Relaxed point defects in YGaO3 (Pnma)

Each is one defect in a periodic cell, named by the atoms that it adds and removes. Nearby atoms may have rearranged, and its site needn't be the most stable one. Unless it was free, the lattice is the bulk crystal's, which may come from another functional.

Ga in place of one O atom (Ga17O47Y16, charge -2, atomic moments summing to 0.7 μB), loosely relaxed in r2SCAN:
80
Lattice="0 0 10.5119 -5.5355 -7.546 5.2559 5.5355 -7.546 5.2559" pbc="T T T"
Y -0.435 -1.954 2.745
O 1.115 -3.383 3.624
O -1.703 -3.349 4.239
O -0.18 -5.659 4.579
Ga 0.073 -3.811 5.213
Ga 0.003 -0.009 5.25
Y 3.157 -5.66 5.328
Y -2.328 -5.66 5.44
O 0.197 -1.882 5.79
O -3.909 -7.226 6.049
O 1.77 -7.164 6.226
O 1.771 -4.154 6.227
O -0.899 -7.168 6.773
O 4.462 -7.138 6.838
O -0.899 -4.151 6.774
O -2.566 -9.443 7.281
O 2.93 -9.422 7.342
Ga -3.02 -7.687 7.785
Ga 2.705 -11.296 7.946
Y -0.389 -9.308 7.931
Ga 2.782 -7.522 7.86
Y 0.326 -5.66 7.943
Ga 2.783 -3.797 7.861
Y -0.389 -2.011 7.933
Ga -2.444 -5.659 8.431
O 2.604 -5.66 8.423
O 1.025 -10.828 8.828
O -4.541 -8.1 8.918
O 1.107 -7.91 8.917
O 1.107 -3.41 8.917
O -1.689 -10.927 9.462
O 3.843 -7.942 9.476
O -1.565 -8.159 9.596
O -1.565 -3.16 9.597
O -0.229 -13.205 9.904
O -0.009 -5.66 10.258
Ga -0.033 -11.281 10.447
Y -3.136 -9.454 10.431
Y 2.371 -9.415 10.377
Ga -0.006 -7.596 10.556
Y 3.133 -5.659 10.581
Ga -0.005 -3.724 10.555
Y -2.277 -5.659 10.971
O 0.241 -9.429 11.145
O 0.241 -1.89 11.145
O 1.626 -11.638 11.304
O 1.732 -7.171 11.544
O 1.732 -4.148 11.544
O -3.86 -7.146 11.555
O -1.073 -11.727 12.094
O 4.444 -7.119 12.081
O -1.066 -7.187 12.236
O -1.066 -4.131 12.236
O 2.97 -9.422 12.537
O -2.605 -9.443 12.597
Y 0.364 -13.206 13.007
Ga 2.515 -11.179 13.038
Y 0.456 -5.659 12.974
Ga 2.803 -7.545 13.124
Ga -2.83 -7.569 13.2
Y -0.436 -9.366 13.258
O -3.026 -5.659 13.724
O 2.613 -5.659 13.673
O -4.51 -8.037 14.085
O 1.115 -7.936 14.135
O 0.994 -10.766 14.172
O -1.692 -10.922 14.733
O 3.846 -7.937 14.719
O -1.703 -7.969 14.75
O -0.206 -13.206 15.171
Y -3.165 -9.449 15.633
Y 2.4 -9.412 15.687
Ga 5.502 -7.583 15.703
Ga 0.072 -7.508 15.723
Ga 0.004 -11.312 15.76
O 0.197 -9.437 16.299
O 1.676 -11.719 16.811
O -1.09 -11.746 17.336
Y 0.341 -13.205 18.287
Ga -2.732 -11.319 18.379

Ga in place of one Y atom (Ga17O48Y15, charge -2), loosely relaxed in r2SCAN:
80
Lattice="0 0 10.5119 -5.5355 -7.546 5.2559 5.5355 -7.546 5.2559" pbc="T T T"
Y -0.379 -1.873 2.712
O 1.08 -3.393 3.629
O -1.647 -3.317 4.182
O -0.235 -5.659 4.672
Ga -0.01 -3.766 5.238
Ga -5.501 -7.512 5.276
Y -2.409 -5.659 5.39
Y 3.167 -5.659 5.363
O 0.202 -1.884 5.824
O -3.727 -7.303 6.126
O 1.653 -7.121 6.261
O 1.652 -4.197 6.261
O -1.074 -7.16 6.836
O 4.358 -7.206 6.784
O -1.075 -4.158 6.835
O -2.58 -9.438 7.327
O 2.944 -9.446 7.322
Y 0.317 -5.659 7.789
Ga -2.854 -7.505 7.871
Ga 2.748 -7.549 7.867
Ga 2.748 -3.769 7.867
Y -0.404 -9.418 7.977
Y -0.403 -1.9 7.977
O -2.717 -5.66 8.409
O 2.536 -5.659 8.426
O 1.069 -10.9 8.872
O 1.088 -7.957 8.899
O 1.087 -3.362 8.899
O -4.382 -8.082 8.964
O -1.675 -10.909 9.463
O -1.667 -7.964 9.483
O 3.867 -7.945 9.467
O -1.668 -3.355 9.482
O -0.18 -13.205 9.916
O -0.159 -5.659 9.973
Y -3.125 -9.452 10.407
Y 2.397 -9.442 10.418
Ga 0.033 -11.351 10.53
Ga -5.509 -7.54 10.485
Ga 0.001 -7.55 10.51
Ga 0.001 -3.768 10.51
Y -2.384 -5.659 10.565
Y 3.155 -5.659 10.579
O 0.189 -9.421 11.064
O 0.189 -1.897 11.064
O 1.807 -11.561 11.382
O -3.841 -7.117 11.533
O 1.687 -7.127 11.526
O 1.686 -4.191 11.526
O -1.178 -11.658 12.039
O 4.442 -7.15 12.108
O -1.09 -7.126 12.108
O -1.09 -4.192 12.108
O -2.591 -9.419 12.578
O 2.955 -9.427 12.583
Y 0.379 -5.659 13.037
Ga 0.123 -13.205 13.088
Ga 2.68 -11.361 13.126
Ga -2.778 -7.54 13.138
Ga 2.774 -7.545 13.127
Y -0.38 -9.446 13.224
O -2.972 -5.659 13.73
O 2.575 -5.659 13.701
O -4.466 -7.964 14.129
O 1.08 -7.925 14.141
O 1.153 -10.783 14.221
O -1.669 -10.919 14.723
O -1.646 -8 14.694
O 3.861 -7.955 14.719
O -0.198 -13.206 15.316
Ga 0.024 -11.324 15.741
Y -3.138 -9.421 15.673
Y 2.411 -9.412 15.662
Ga -0.009 -7.552 15.752
O 0.202 -9.434 16.335
O 1.694 -11.746 16.79
O -1.094 -11.715 17.365
Y 0.368 -13.206 18.255
Ga -2.763 -11.32 18.384
Ga 2.759 -11.325 18.394

Ga in place of one Y atom (Ga17O48Y15, charge -1, atomic moments summing to 0.8 μB), loosely relaxed in r2SCAN:
80
Lattice="0 0 10.5119 -5.5355 -7.546 5.2559 5.5355 -7.546 5.2559" pbc="T T T"
Y -0.371 -1.901 2.714
O 1.088 -3.396 3.642
O -1.653 -3.334 4.19
O -0.21 -5.659 4.694
Ga -5.476 -7.507 5.288
Y 3.157 -5.659 5.33
Ga -0.007 -3.77 5.252
Y -2.403 -5.659 5.382
O 0.204 -1.892 5.824
O -3.736 -7.286 6.148
O 1.693 -7.124 6.269
O 1.693 -4.194 6.269
O -1.071 -7.149 6.853
O 4.462 -7.101 6.899
O -1.071 -4.17 6.853
O -2.566 -9.458 7.339
O 2.968 -9.428 7.297
Y 0.353 -5.659 7.775
Ga 2.75 -7.556 7.886
Ga -2.854 -7.504 7.872
Ga 2.751 -3.763 7.885
Y -0.391 -9.415 7.979
Y -0.392 -1.904 7.979
O -2.882 -5.659 8.413
O 2.553 -5.659 8.443
O 1.079 -10.905 8.863
O -4.402 -8.074 8.942
O 1.089 -7.961 8.906
O 1.089 -3.358 8.906
O -1.663 -10.946 9.499
O -1.678 -7.96 9.478
O 3.862 -7.965 9.471
O -1.679 -3.359 9.478
O -0.169 -13.204 9.941
O -0.181 -5.659 9.942
Y -3.13 -9.456 10.391
Y 2.403 -9.448 10.426
Ga 0.06 -11.356 10.543
Ga -5.518 -7.549 10.465
Ga -0.012 -7.546 10.505
Y -2.393 -5.658 10.545
Ga -0.013 -3.772 10.504
Y 3.124 -5.659 10.6
O 0.182 -9.433 11.061
O 0.182 -1.884 11.06
O 1.8 -11.577 11.405
O -3.865 -7.106 11.51
O 1.67 -7.132 11.53
O 1.669 -4.186 11.531
O -1.095 -7.128 12.102
O 4.449 -7.104 12.067
O -1.096 -4.19 12.103
O -1.073 -11.763 12.155
O -2.566 -9.437 12.552
O 2.969 -9.406 12.595
Y 0.365 -5.659 13.048
Ga -0.036 -13.206 13.114
Ga 2.681 -11.36 13.129
Ga -2.775 -7.545 13.121
Ga 2.781 -7.537 13.126
Y -0.37 -9.418 13.227
O -2.963 -5.659 13.713
O 2.583 -5.659 13.682
O -4.456 -7.959 14.118
O 1.133 -10.791 14.199
O 1.089 -7.922 14.154
O -1.675 -10.899 14.728
O -1.652 -7.985 14.7
O 3.873 -7.919 14.754
O -0.235 -13.205 15.061
Y 2.405 -9.408 15.647
Ga 0.015 -11.315 15.722
Y -3.133 -9.416 15.681
Ga -0.007 -7.547 15.763
O 0.203 -9.426 16.336
O 1.669 -11.758 16.768
O -1.089 -11.761 17.324
Y 0.382 -13.205 18.293
Ga -2.756 -11.328 18.384
Ga 2.76 -11.32 18.38
